Relaxed structures: Pnma Ca2Ge(100) on P63/mmc BN(0001)

1 cell of Ca2Ge(100) on 8 of BN(0001), with [010] along [11-20]; the film is strained by +3.8% and −3.7% in the plane and +0.1% along its normal. The learned potential PET-MAD placed the film on the substrate, for up to three pairs of terminations. DFT then relaxed up to 6 Å on each side of the interface, with the rest of the substrate held and the rest of the film rigid, and the same atoms of each slab alone.

The interface (48 B, 24 Ca, 12 Ge and 48 N atoms), relaxed in r2SCAN+rVV10:
132
Lattice="5.0046 0 0 0 8.6682 0 0 0 56" pbc="T T F"
N 1.268 0.723 7.49
N 3.77 0.723 7.49
B 0.017 1.445 7.491
B 2.519 1.445 7.491
N 0.017 2.89 7.49
N 2.519 2.89 7.49
B 1.268 3.612 7.491
B 3.77 3.612 7.491
N 1.268 5.057 7.49
N 3.77 5.057 7.49
B 0.017 5.779 7.491
B 2.519 5.779 7.491
N 0.017 7.224 7.49
N 2.519 7.224 7.49
B 1.268 7.946 7.491
B 3.77 7.946 7.491
B 1.242 0.713 10.814
B 3.744 0.713 10.814
N 2.493 1.436 10.813
N 4.995 1.436 10.813
B 2.493 2.88 10.814
B 4.995 2.88 10.814
N 1.241 3.603 10.813
N 3.744 3.603 10.813
B 1.242 5.047 10.814
B 3.744 5.047 10.814
N 2.493 5.77 10.813
N 4.995 5.77 10.813
B 2.493 7.214 10.814
B 4.995 7.214 10.814
N 1.241 7.937 10.813
N 3.744 7.937 10.813
N 1.251 0.722 14.182
N 3.753 0.722 14.182
B 0 1.445 14.182
B 2.502 1.445 14.182
N 0 2.889 14.182
N 2.502 2.889 14.182
B 1.251 3.612 14.182
B 3.753 3.612 14.182
N 1.251 5.056 14.182
N 3.753 5.056 14.182
B 0 5.779 14.182
B 2.502 5.779 14.182
N 0 7.223 14.182
N 2.502 7.223 14.182
B 1.251 7.946 14.182
B 3.753 7.946 14.182
B 1.251 0.722 17.418
B 3.753 0.722 17.418
N 0 1.445 17.418
N 2.502 1.445 17.418
B 0 2.889 17.418
B 2.502 2.889 17.418
N 1.251 3.612 17.418
N 3.753 3.612 17.418
B 1.251 5.056 17.418
B 3.753 5.056 17.418
N 0 5.779 17.418
N 2.502 5.779 17.418
B 0 7.223 17.418
B 2.502 7.223 17.418
N 1.251 7.946 17.418
N 3.753 7.946 17.418
N 1.238 0.717 20.7
N 3.74 0.717 20.703
B 2.489 1.439 20.701
B 4.992 1.439 20.702
N 2.489 2.884 20.705
N 4.991 2.884 20.704
B 1.238 3.607 20.703
B 3.74 3.607 20.703
N 1.238 5.051 20.704
N 3.74 5.051 20.705
B 2.489 5.774 20.705
B 4.991 5.774 20.704
N 2.489 7.218 20.704
N 4.991 7.218 20.703
B 1.238 7.941 20.704
B 3.74 7.94 20.701
B 2.455 2.88 23.949
N 1.21 7.932 23.942
B 1.208 0.702 24.022
B 3.714 0.705 23.972
N 2.465 1.434 23.99
N 4.96 1.433 23.968
B 4.969 2.877 23.957
N 1.21 3.6 23.952
N 3.712 3.592 24.021
B 1.21 5.046 24.004
B 3.713 5.048 24.049
N 2.461 5.766 24.003
N 4.964 5.766 24.009
B 2.454 7.207 23.98
B 4.971 7.207 23.99
N 3.712 7.929 24.024
Ca 3.559 2.269 26.703
Ca 3.55 7.418 27.286
Ge 1.049 0.589 27.812
Ge 3.548 4.767 28.289
Ca 1.046 3.455 28.853
Ca 1.046 6.844 29.816
Ca 3.544 1.32 30.165
Ca 3.547 4.766 31.249
Ge 1.044 3.249 31.9
Ge 3.547 7.593 31.987
Ca 1.043 0.427 32.64
Ca 1.044 5.672 33.706
Ca 3.551 2.494 33.963
Ca 3.547 7.736 35.029
Ge 1.044 0.567 35.68
Ge 3.547 4.902 35.799
Ca 1.047 3.4 36.449
Ca 1.047 6.823 37.517
Ca 3.543 1.332 37.77
Ca 3.548 4.758 38.837
Ge 1.046 3.261 39.495
Ge 3.547 7.593 39.606
Ca 1.043 0.427 40.259
Ca 1.044 5.672 41.325
Ca 3.551 2.494 41.582
Ca 3.547 7.736 42.648
Ge 1.044 0.567 43.299
Ge 3.547 4.902 43.418
Ca 1.046 3.395 44.002
Ca 1.049 6.829 45.14
Ca 3.546 1.321 45.483
Ca 3.55 4.667 46.413
Ge 1.047 3.317 46.938
Ge 3.539 7.52 47.535
Ca 1.038 0.705 48.069
Ca 1.041 5.792 48.605

The strained slab of Pnma Ca2Ge(100) alone (24 Ca and 12 Ge atoms), relaxed in r2SCAN+rVV10:
36
Lattice="5.0046 0 0 0 8.6682 0 0 0 35.84" pbc="T T F"
Ca 3.532 2.346 6.951
Ca 3.534 7.43 7.449
Ge 1.031 0.631 8.041
Ge 3.532 4.824 8.606
Ca 1.03 3.484 9.132
Ca 1.033 6.852 10.05
Ca 3.532 1.321 10.418
Ca 3.533 4.773 11.543
Ge 1.03 3.247 12.174
Ge 3.532 7.596 12.25
Ca 1.028 0.43 12.902
Ca 1.029 5.675 13.969
Ca 3.536 2.497 14.225
Ca 3.533 7.739 15.292
Ge 1.03 0.57 15.942
Ge 3.533 4.905 16.061
Ca 1.032 3.403 16.712
Ca 1.032 6.826 17.779
Ca 3.529 1.335 18.033
Ca 3.533 4.761 19.1
Ge 1.032 3.264 19.758
Ge 3.532 7.596 19.869
Ca 1.028 0.43 20.522
Ca 1.029 5.675 21.588
Ca 3.536 2.497 21.845
Ca 3.533 7.739 22.911
Ge 1.03 0.57 23.562
Ge 3.533 4.905 23.681
Ca 1.032 3.398 24.265
Ca 1.035 6.832 25.403
Ca 3.532 1.324 25.746
Ca 3.535 4.67 26.675
Ge 1.033 3.321 27.201
Ge 3.525 7.523 27.798
Ca 1.023 0.708 28.332
Ca 1.026 5.795 28.867
